Computed properties of Y3VO6 (P-62m)

The formula and the starting structure were drawn at random, so another structure may well be more stable.

How was it computed?
Structure relaxed by r2SCAN in the program VASP. Also run on that structure: the hybrid HSE06 (VASP). Relaxed separately: PBEsol (VASP) and the machine-learned potential PET-OMat-S.

Computing times, on virtual CPUs of a shared Intel Xeon server
Method | k-points | One run
r2SCAN (VASP) | 6×6×8 | not given
r2SCAN (GPAW) | 6×6×8 | 7.5 min on 8 CPUs
PBEsol (VASP) | 6×6×8 | not given
TPSS (VASP) | 6×6×8 | not given
HSE06 (VASP) | 3×3×5 | not given
PET-OMat-S | n/a | under 1 s on 1 CPU
One run is the wall time to compute the 10-atom cell from scratch, at fixed geometry with those k-points, plus any analysis of its bands, orbitals and charges, which differs between methods.

The spins were started parallel, and another order may lie lower.

Where are the atoms?
The crystal is hexagonal, P-62m (No. 189), with a = 6.755 Å, c = 4.289 Å. Its sites are O 1b (0, 0, 1/2), 3f (0, 0.2764, 0), 2d (1/3, 2/3, 1/2); V 1a (0, 0, 0); Y 3g (0, 0.3533, 1/2). Y has 5 O at 2.19 to 2.39 Å; V has 5 O at 1.87 to 2.14 Å.

What does the calculation predict?
Band gap (eV): r2SCAN gives 0.72, HSE06 gives 2.39, PBEsol gives 0.00
Formation energy (eV/atom): r2SCAN gives −3.394, PBEsol gives −3.121
Spin moment per atom (μB): r2SCAN gives 0.20, HSE06 gives 0.20, PBEsol gives 0.20
Volume per atom (Å³): r2SCAN gives 16.95, PBEsol gives 16.62, PET-OMat-S gives 17.29
Bulk modulus (GPa): PET-OMat-S gives 107
Harmonic-mean electron mass (m_e): r2SCAN gives 0.520

In r2SCAN the valence edge is mainly V d; the conduction edge is mainly Y s and O s.

What is known of its stability?
At 0 K, PET-OMat-S finds a vibration that is very soft or unstable.